Relaxed structures from a DFT study of Zn at the Σ3 (110) twist grain boundary in bcc Mo

They can include metastable forms and reference structures, such as a clean host or a free molecule. Learned potentials proposed many of the starting structures, and made any amorphous part.

A periodic cell (155 Mo and 1 Zn atoms), relaxed in r2SCAN with the first 24 atoms held:
156
Lattice="7.7178 5.4573 0 -7.7178 5.4573 0 -1.2939 -1.0299 29.1011" pbc="T T T"
Mo -3.859 4.106 0.008
Mo 3.859 4.106 0.008
Mo -3.859 6.834 0.008
Mo 3.859 6.834 0.008
Mo -1.278 2.285 0.075
Mo 1.276 3.164 0.08
Mo -1.278 5.014 0.075
Mo 6.44 5.014 0.075
Mo -6.442 5.892 0.08
Mo 1.276 5.893 0.08
Mo -1.278 7.742 0.075
Mo 1.276 8.621 0.08
Mo -3.873 1.317 26.81
Mo 1.288 2.204 26.816
Mo -3.873 4.046 26.81
Mo 3.845 4.046 26.81
Mo -6.43 4.932 26.816
Mo 1.288 4.933 26.816
Mo -3.873 6.774 26.81
Mo 1.288 7.661 26.816
Mo -1.293 0.379 26.88
Mo -1.293 3.108 26.88
Mo -1.293 5.836 26.88
Mo -1.293 8.565 26.88
Mo -0.005 1.377 2.288
Mo 2.569 2.292 2.273
Mo -2.58 3.196 2.276
Mo -0.006 4.106 2.286
Mo -5.149 5.021 2.276
Mo 2.569 5.021 2.276
Mo -2.58 5.925 2.274
Mo 5.138 5.924 2.274
Mo -0.006 6.834 2.288
Mo 2.57 7.75 2.273
Mo -2.58 8.654 2.276
Mo -0.006 9.563 2.288
Mo -1.3 2.304 4.501
Mo 1.275 3.211 4.503
Mo -3.87 4.121 4.5
Mo 3.847 4.121 4.498
Mo -1.299 5.035 4.505
Mo 6.42 5.036 4.506
Mo -6.441 5.938 4.503
Mo 1.277 5.94 4.5
Mo 3.847 6.85 4.5
Mo -3.871 6.85 4.5
Mo -1.3 7.762 4.504
Mo 1.275 8.666 4.505
Mo -0.018 1.409 6.739
Mo 2.558 2.315 6.737
Mo -2.592 3.23 6.733
Mo -0.018 4.136 6.728
Mo -5.161 5.045 6.737
Mo 2.556 5.045 6.737
Mo -2.594 5.957 6.734
Mo 5.126 5.957 6.733
Mo -0.019 6.865 6.739
Mo 2.556 7.774 6.737
Mo -2.592 8.686 6.732
Mo -0.018 9.594 6.733
Mo -1.309 2.335 8.966
Mo 1.26 3.244 8.96
Mo -3.883 4.149 8.969
Mo 3.834 4.152 8.966
Mo -1.311 5.061 8.963
Mo 6.403 5.056 8.972
Mo -6.455 5.963 8.959
Mo 1.26 5.968 8.963
Mo -3.884 6.881 8.961
Mo 3.835 6.879 8.965
Mo -1.309 7.797 8.962
Mo 1.27 8.705 8.971
Mo -0.034 1.442 11.173
Mo 2.526 2.354 11.167
Mo -2.607 3.248 11.192
Mo -0.03 4.17 11.182
Mo -5.156 5.102 11.221
Mo 2.546 5.081 11.189
Mo -2.592 5.982 11.175
Mo 5.117 5.985 11.186
Mo -0.026 6.899 11.178
Mo 2.54 7.797 11.191
Mo -2.619 8.689 11.213
Mo -0.026 9.627 11.179
Mo -1.307 2.389 13.386
Mo 1.256 3.261 13.387
Mo -3.89 4.112 13.445
Mo 3.829 4.156 13.431
Mo -1.345 5.144 13.395
Mo 6.411 5.129 13.378
Mo -6.479 5.977 13.394
Mo 1.243 5.989 13.397
Zn -3.898 6.865 13.441
Mo 3.83 6.859 13.442
Mo -1.296 7.877 13.399
Mo 1.255 8.713 13.399
Mo -0.028 1.276 15.686
Mo -2.604 2.138 15.736
Mo 2.566 2.986 15.704
Mo -0.023 4 15.696
Mo -2.603 4.86 15.74
Mo 5.113 4.86 15.726
Mo -5.159 5.736 15.715
Mo 2.554 5.747 15.746
Mo -0.022 6.719 15.701
Mo -2.596 7.58 15.721
Mo -0.024 9.457 15.697
Mo -5.164 3.013 15.758
Mo -1.303 0.334 17.938
Mo 1.27 2.153 17.931
Mo -1.303 3.062 17.939
Mo -3.879 3.966 17.949
Mo 3.843 3.961 17.938
Mo -6.455 4.887 17.941
Mo 1.272 4.875 17.932
Mo -1.303 5.789 17.945
Mo 1.264 7.61 17.945
Mo -1.302 8.52 17.936
Mo -3.871 6.693 17.953
Mo 3.844 6.69 17.952
Mo -0.017 1.254 20.154
Mo -2.586 2.168 20.163
Mo -5.163 3.072 20.161
Mo 2.556 3.071 20.16
Mo -0.016 3.984 20.156
Mo -2.585 4.895 20.168
Mo 5.133 4.892 20.162
Mo -5.158 5.803 20.155
Mo 2.558 5.798 20.16
Mo -0.017 6.715 20.155
Mo -2.586 7.624 20.161
Mo -0.016 9.444 20.163
Mo -1.299 0.363 22.399
Mo -3.869 1.272 22.39
Mo 1.272 2.176 22.392
Mo -1.297 3.088 22.397
Mo -3.871 4.002 22.393
Mo 3.848 4.001 22.391
Mo -6.448 4.906 22.391
Mo 1.271 4.906 22.392
Mo -1.299 5.819 22.397
Mo -3.87 6.731 22.391
Mo 1.272 7.631 22.394
Mo -1.297 8.546 22.396
Mo -0.012 1.288 24.616
Mo -2.581 2.191 24.618
Mo -5.156 3.105 24.604
Mo 2.561 3.105 24.604
Mo -7.73 4.017 24.616
Mo -0.012 4.016 24.615
Mo -2.579 4.918 24.616
Mo 5.137 4.919 24.616
Mo -5.156 5.834 24.607
Mo 2.562 5.833 24.606
Mo -0.012 6.746 24.617
Mo -2.58 7.647 24.616

A periodic cell (155 Mo and 1 Zn atoms), relaxed in r2SCAN with the first 24 atoms held:
156
Lattice="7.7178 5.4573 0 -7.7178 5.4573 0 -1.2939 -1.0299 29.1011" pbc="T T T"
Mo -3.859 4.106 0.008
Mo 3.859 4.106 0.008
Mo -3.859 6.834 0.008
Mo 3.859 6.834 0.008
Mo -1.278 2.285 0.075
Mo 1.276 3.164 0.08
Mo -1.278 5.014 0.075
Mo 6.44 5.014 0.075
Mo -6.442 5.892 0.08
Mo 1.276 5.893 0.08
Mo -1.278 7.742 0.075
Mo 1.276 8.621 0.08
Mo -3.873 1.317 26.81
Mo 1.288 2.204 26.816
Mo -3.873 4.046 26.81
Mo 3.845 4.046 26.81
Mo -6.43 4.932 26.816
Mo 1.288 4.933 26.816
Mo -3.873 6.774 26.81
Mo 1.288 7.661 26.816
Mo -1.293 0.379 26.88
Mo -1.293 3.108 26.88
Mo -1.293 5.836 26.88
Mo -1.293 8.565 26.88
Mo -0.001 1.363 2.289
Mo 2.574 2.277 2.274
Mo -2.575 3.183 2.275
Mo -0.001 4.091 2.288
Mo -5.143 5.005 2.276
Mo 2.575 5.006 2.275
Mo -2.572 5.912 2.269
Mo 5.143 5.911 2.274
Mo -0.001 6.82 2.289
Mo 2.572 7.733 2.27
Mo -2.575 8.638 2.275
Mo 0 9.55 2.288
Mo -1.287 2.277 4.505
Mo 1.286 3.183 4.504
Mo -3.86 4.095 4.487
Mo 3.858 4.095 4.496
Mo -1.29 5.005 4.506
Mo 6.428 5.006 4.504
Mo -6.433 5.912 4.504
Mo 1.287 5.911 4.503
Mo -3.861 6.823 4.501
Mo 3.858 6.824 4.502
Mo -1.29 7.735 4.504
Mo 1.287 8.641 4.504
Mo -0.003 1.367 6.731
Mo 2.574 2.281 6.729
Mo -2.578 3.19 6.736
Mo -0.001 4.097 6.73
Mo -5.144 5.001 6.737
Mo 2.567 4.995 6.743
Mo -2.58 5.913 6.734
Mo 5.139 5.91 6.727
Mo -0.002 6.824 6.731
Mo 2.576 7.735 6.735
Mo -2.572 8.653 6.741
Mo -0.004 9.551 6.73
Mo -1.311 2.285 8.933
Mo -6.416 5.909 8.933
Mo 1.268 3.161 8.994
Mo -3.863 4.097 8.969
Mo 3.856 4.097 8.957
Mo -1.292 5.017 8.959
Mo 6.442 5.033 8.995
Mo 1.287 5.917 8.959
Mo -3.859 6.825 8.962
Mo 3.852 6.826 8.962
Mo -1.294 7.734 8.959
Mo 1.284 8.635 8.958
Zn -0.004 1.371 11.176
Mo 2.598 2.292 11.181
Mo -2.559 3.17 11.18
Mo -0.016 4.121 11.169
Mo -5.17 5.025 11.182
Mo 2.568 5.014 11.185
Mo -2.581 5.919 11.189
Mo 5.113 5.903 11.182
Mo -0.004 6.829 11.175
Mo 2.573 7.733 11.19
Mo -2.578 8.639 11.185
Mo 0.007 9.537 11.168
Mo 1.249 3.136 13.33
Mo 6.462 5.069 13.326
Mo -1.305 2.323 13.401
Mo -1.277 5.037 13.375
Mo -6.423 5.894 13.405
Mo 1.278 5.904 13.389
Mo -3.856 6.807 13.446
Mo 3.847 6.813 13.446
Mo -1.285 7.762 13.385
Mo 1.272 8.63 13.382
Mo -3.864 4.081 13.452
Mo 3.853 4.081 13.459
Mo -0.001 1.309 15.682
Mo -2.59 2.211 15.746
Mo -5.145 3.097 15.745
Mo 2.565 3.103 15.724
Mo -0.005 4.034 15.672
Mo -2.583 4.936 15.735
Mo 5.143 4.935 15.714
Mo -0.005 6.768 15.678
Mo -2.591 7.666 15.746
Mo -0.004 9.502 15.673
Mo -5.138 5.824 15.752
Mo 2.58 5.827 15.754
Mo -1.292 0.383 17.934
Mo 1.282 2.21 17.934
Mo -1.288 3.112 17.938
Mo 3.856 4.023 17.945
Mo -6.44 4.939 17.938
Mo 1.278 4.937 17.936
Mo -1.289 5.84 17.939
Mo 3.856 6.747 17.95
Mo 1.278 7.668 17.939
Mo -1.289 8.572 17.936
Mo -3.862 4.023 17.951
Mo -3.861 6.755 17.95
Mo -0.006 1.297 20.154
Mo -2.574 2.21 20.162
Mo -5.151 3.114 20.16
Mo 2.566 3.114 20.16
Mo -0.005 4.026 20.154
Mo -2.575 4.938 20.161
Mo 5.144 4.938 20.161
Mo -5.152 5.843 20.162
Mo 2.567 5.842 20.159
Mo -0.006 6.756 20.155
Mo -2.575 7.667 20.16
Mo -0.007 9.484 20.154
Mo -1.291 0.388 22.399
Mo -3.863 1.301 22.392
Mo 1.278 2.205 22.392
Mo -1.291 3.117 22.398
Mo -3.863 4.03 22.393
Mo 3.855 4.03 22.391
Mo -6.44 4.934 22.392
Mo 1.277 4.933 22.392
Mo -1.291 5.846 22.398
Mo -3.863 6.759 22.393
Mo 1.277 7.662 22.391
Mo -1.291 8.575 22.398
Mo -0.008 1.302 24.616
Mo -2.576 2.205 24.616
Mo -5.152 3.12 24.605
Mo 2.565 3.12 24.605
Mo -7.725 4.031 24.616
Mo -0.008 4.031 24.616
Mo -2.576 4.934 24.616
Mo 5.141 4.934 24.616
Mo -5.152 5.849 24.605
Mo 2.565 5.849 24.604
Mo -0.008 6.76 24.615
Mo -2.576 7.663 24.616

A slab (155 Mo and 1 Zn atoms), relaxed in r2SCAN with the first 24 atoms held:
156
Lattice="7.7178 5.4573 0 -7.7178 5.4573 0 0 0 39.62" pbc="T T F"
Mo 1.286 2.173 17.513
Mo -3.873 4.019 17.513
Mo 3.845 4.019 17.513
Mo -6.432 4.901 17.513
Mo 1.286 4.902 17.513
Mo -3.873 6.747 17.513
Mo 3.845 6.748 17.513
Mo 1.286 7.63 17.513
Mo -1.294 3.096 17.575
Mo -1.294 5.824 17.575
Mo 6.424 5.825 17.575
Mo -1.294 8.553 17.575
Mo 2.565 3.096 19.814
Mo -5.153 5.824 19.814
Mo 2.565 5.825 19.814
Mo 2.565 8.553 19.814
Mo -0.017 2.171 19.882
Mo -2.57 4.021 19.882
Mo 5.148 4.021 19.882
Mo -0.017 4.9 19.882
Mo -2.57 6.75 19.882
Mo 5.148 6.75 19.882
Mo -0.017 7.628 19.882
Mo -0.017 10.357 19.882
Mo -0.007 1.278 6.5
Mo -2.579 2.185 6.5
Mo 2.566 3.096 6.5
Mo -0.007 4.007 6.5
Mo -2.579 4.914 6.5
Mo 5.139 4.913 6.5
Mo -5.152 5.825 6.5
Mo 2.566 5.824 6.5
Mo -0.007 6.736 6.5
Mo -2.579 7.642 6.5
Mo 2.566 8.553 6.5
Mo -0.007 9.464 6.5
Mo 1.28 2.186 8.618
Mo -1.293 3.096 8.62
Mo -3.865 4.005 8.618
Mo 3.852 4.005 8.618
Mo -6.438 4.915 8.618
Mo 1.279 4.915 8.618
Mo -1.293 5.825 8.62
Mo 6.425 5.824 8.62
Mo -3.865 6.734 8.618
Mo 3.852 6.734 8.618
Mo 1.28 7.644 8.618
Mo -1.293 8.553 8.62
Mo -0.008 1.276 10.857
Mo -2.578 2.186 10.857
Mo 2.566 3.096 10.858
Mo -0.008 4.005 10.857
Mo -2.578 4.915 10.857
Mo 5.14 4.915 10.858
Mo -5.152 5.825 10.858
Mo 2.566 5.824 10.858
Mo -0.008 6.734 10.858
Mo -2.578 7.644 10.857
Mo 2.566 8.553 10.858
Mo -0.008 9.462 10.857
Mo 1.278 2.183 13.09
Mo -1.293 3.096 13.096
Mo -3.864 4.008 13.09
Mo 3.854 4.008 13.09
Mo -6.44 4.912 13.09
Mo 1.278 4.912 13.09
Mo -1.293 5.825 13.096
Mo 6.425 5.824 13.096
Mo -3.864 6.737 13.09
Mo 3.854 6.737 13.09
Mo 1.278 7.641 13.09
Mo -1.293 8.553 13.096
Mo -0.009 1.279 15.316
Mo -2.578 2.184 15.315
Mo 2.565 3.096 15.305
Mo -0.009 4.008 15.316
Mo -2.578 4.913 15.315
Mo 5.14 4.913 15.316
Mo -5.152 5.824 15.304
Mo 2.566 5.824 15.304
Mo -0.008 6.736 15.316
Mo -2.578 7.641 15.316
Mo 2.566 8.553 15.304
Mo -0.009 9.465 15.316
Mo 1.281 1.279 22.077
Mo -1.293 3.096 22.087
Mo 1.281 4.007 22.08
Mo -3.868 4.913 22.076
Mo 3.851 4.914 22.076
Mo -1.294 5.824 22.091
Mo 6.425 5.825 22.093
Mo 1.281 6.737 22.078
Mo -3.869 7.642 22.081
Mo 3.849 7.642 22.079
Mo -1.294 8.552 22.087
Mo 1.282 9.466 22.08
Mo -0.004 2.184 24.308
Mo 2.568 3.099 24.294
Mo -2.581 4.008 24.308
Mo 5.137 4.008 24.31
Mo -0.006 4.911 24.305
Mo -5.153 5.825 24.302
Mo 2.565 5.824 24.302
Mo -2.582 6.736 24.306
Mo 5.138 6.738 24.306
Mo -0.004 7.642 24.308
Mo 2.566 8.554 24.299
Mo -0.008 10.366 24.3
Mo 1.281 1.276 26.523
Mo -1.295 3.098 26.54
Mo 1.28 4.002 26.541
Mo -3.865 4.914 26.54
Mo 3.85 4.916 26.533
Mo -1.293 5.825 26.536
Mo 6.428 5.827 26.539
Mo 1.281 6.734 26.53
Mo -3.87 7.642 26.538
Mo 3.851 7.644 26.536
Mo -1.292 8.553 26.534
Mo 1.283 9.464 26.54
Mo -0.007 2.184 28.776
Mo 2.562 3.091 28.762
Mo -2.578 4.005 28.761
Mo 5.139 4.006 28.758
Mo -0.007 4.92 28.758
Mo -5.151 5.826 28.774
Mo 2.571 5.831 28.768
Mo -2.577 6.736 28.763
Mo 5.137 6.733 28.763
Mo -0.011 7.636 28.77
Mo 2.566 8.547 28.757
Mo -0.003 10.377 28.764
Mo 1.279 1.277 31.025
Mo -1.274 3.089 30.974
Mo 1.286 4.016 31.003
Mo -3.884 4.922 30.975
Mo 3.85 4.912 30.994
Mo -1.311 5.797 31.034
Mo 6.416 5.813 31.011
Mo 1.28 6.734 30.986
Mo -3.856 7.655 31.011
Mo 3.871 7.671 31.034
Mo -1.29 8.556 30.994
Mo 1.274 9.453 31.003
Mo -0.019 2.209 33.112
Mo 2.579 3.115 33.118
Mo 0.048 4.963 33.113
Mo -5.137 5.801 33.112
Mo 2.567 5.805 33.148
Mo 5.123 6.682 33.106
Mo -2.563 6.786 33.106
Mo -0.007 7.661 33.147
Mo 2.513 8.504 33.113
Mo -0.018 10.352 33.118
Mo 5.139 4.006 33.152
Zn -2.579 4.006 33.287

A slab (156 Mo and 1 Zn atoms), relaxed in r2SCAN with the first 24 atoms held:
157
Lattice="7.7178 5.4573 0 -7.7178 5.4573 0 0 0 39.62" pbc="T T F"
Mo 1.286 2.173 17.513
Mo -3.873 4.019 17.513
Mo 3.845 4.019 17.513
Mo -6.432 4.901 17.513
Mo 1.286 4.902 17.513
Mo -3.873 6.747 17.513
Mo 3.845 6.748 17.513
Mo 1.286 7.63 17.513
Mo -1.294 3.096 17.575
Mo -1.294 5.824 17.575
Mo 6.424 5.825 17.575
Mo -1.294 8.553 17.575
Mo 2.565 3.096 19.814
Mo -5.153 5.824 19.814
Mo 2.565 5.825 19.814
Mo 2.565 8.553 19.814
Mo -0.017 2.171 19.882
Mo -2.57 4.021 19.882
Mo 5.148 4.021 19.882
Mo -0.017 4.9 19.882
Mo -2.57 6.75 19.882
Mo 5.148 6.75 19.882
Mo -0.017 7.628 19.882
Mo -0.017 10.357 19.882
Mo -0.01 1.279 6.501
Mo -2.582 2.185 6.501
Mo 2.563 3.096 6.501
Mo -0.01 4.007 6.501
Mo -2.582 4.914 6.501
Mo 5.136 4.914 6.501
Mo -5.155 5.825 6.501
Mo 2.563 5.825 6.501
Mo -0.01 6.736 6.501
Mo -2.582 7.642 6.501
Mo 2.563 8.553 6.501
Mo -0.01 9.464 6.501
Mo 1.277 2.186 8.619
Mo -1.296 3.096 8.621
Mo -3.868 4.006 8.619
Mo 3.85 4.006 8.619
Mo -6.441 4.915 8.619
Mo 1.277 4.915 8.619
Mo -1.296 5.825 8.621
Mo 6.422 5.825 8.621
Mo -3.868 6.734 8.619
Mo 3.85 6.734 8.619
Mo 1.277 7.644 8.619
Mo -1.296 8.553 8.621
Mo -0.01 1.277 10.858
Mo -2.58 2.187 10.858
Mo 2.564 3.096 10.859
Mo -0.01 4.005 10.858
Mo -2.58 4.916 10.858
Mo 5.137 4.915 10.858
Mo -5.154 5.825 10.859
Mo 2.564 5.825 10.859
Mo -0.01 6.734 10.858
Mo -2.581 7.644 10.858
Mo 2.564 8.553 10.859
Mo -0.01 9.463 10.858
Mo 1.276 2.184 13.091
Mo -1.295 3.096 13.097
Mo -3.866 4.008 13.091
Mo 3.852 4.009 13.091
Mo -6.442 4.912 13.091
Mo 1.276 4.912 13.091
Mo -1.295 5.825 13.097
Mo 6.423 5.825 13.097
Mo -3.866 6.737 13.091
Mo 3.852 6.737 13.091
Mo 1.276 7.641 13.091
Mo -1.295 8.553 13.097
Mo -0.009 1.279 15.316
Mo -2.579 2.184 15.316
Mo 2.565 3.096 15.305
Mo -0.01 4.008 15.316
Mo -2.579 4.913 15.316
Mo 5.139 4.913 15.316
Mo -5.153 5.825 15.305
Mo 2.565 5.825 15.305
Mo -0.01 6.736 15.316
Mo -2.579 7.641 15.316
Mo 2.565 8.553 15.305
Mo -0.01 9.465 15.316
Mo 1.281 1.279 22.078
Mo -1.293 3.096 22.088
Mo 1.281 4.008 22.079
Mo -3.868 4.912 22.078
Mo 3.85 4.913 22.078
Mo -1.294 5.824 22.089
Mo 6.424 5.825 22.09
Mo 1.281 6.737 22.078
Mo -3.869 7.641 22.079
Mo 3.849 7.641 22.079
Mo -1.294 8.553 22.088
Mo 1.281 9.465 22.079
Mo -0.006 2.183 24.306
Mo 2.565 3.096 24.297
Mo -2.581 4.008 24.307
Mo 5.136 4.008 24.306
Mo -0.006 4.912 24.306
Mo -5.153 5.825 24.301
Mo 2.565 5.824 24.301
Mo -2.582 6.737 24.306
Mo 5.137 6.738 24.305
Mo -0.006 7.641 24.307
Mo 2.565 8.553 24.301
Mo -0.006 10.368 24.305
Mo 1.281 1.276 26.532
Mo -1.294 3.097 26.537
Mo 1.279 4.005 26.536
Mo -3.866 4.916 26.536
Mo 3.849 4.915 26.532
Mo -1.294 5.824 26.537
Mo 6.424 5.824 26.536
Mo 1.279 6.733 26.536
Mo -3.867 7.643 26.536
Mo 3.849 7.644 26.537
Mo -1.293 8.551 26.537
Mo 1.281 9.461 26.537
Mo -0.009 2.186 28.766
Mo 2.565 3.095 28.759
Mo -2.579 4.006 28.767
Mo 5.139 4.005 28.766
Mo -0.009 4.916 28.767
Mo -5.152 5.821 28.767
Mo 2.565 5.827 28.767
Mo -2.579 6.732 28.767
Mo 5.137 6.732 28.763
Mo -0.009 7.642 28.767
Mo 2.565 8.553 28.76
Mo -0.007 10.373 28.763
Mo 1.275 1.269 31.005
Mo -1.296 3.085 31.002
Mo 1.287 3.999 30.996
Mo -3.877 4.905 31.006
Mo 3.855 4.921 31.005
Mo -1.294 5.824 31.012
Mo 6.424 5.824 31.004
Mo 1.29 6.743 31.005
Mo -3.875 7.648 30.996
Mo 3.857 7.653 31.011
Mo -1.291 8.562 31.002
Mo 1.273 9.452 31.011
Mo -0.017 2.175 33.141
Mo 2.565 3.095 33.108
Mo 5.147 4.015 33.141
Mo 0.026 4.887 33.114
Mo -5.159 5.809 33.144
Mo 2.572 5.839 33.144
Mo 5.136 6.737 33.142
Mo -2.613 6.76 33.114
Mo -0.006 10.367 33.142
Mo -2.579 4.004 33.196
Mo -0.008 7.642 33.195
Mo 2.565 8.552 33.151
Zn -1.292 5.827 35.133
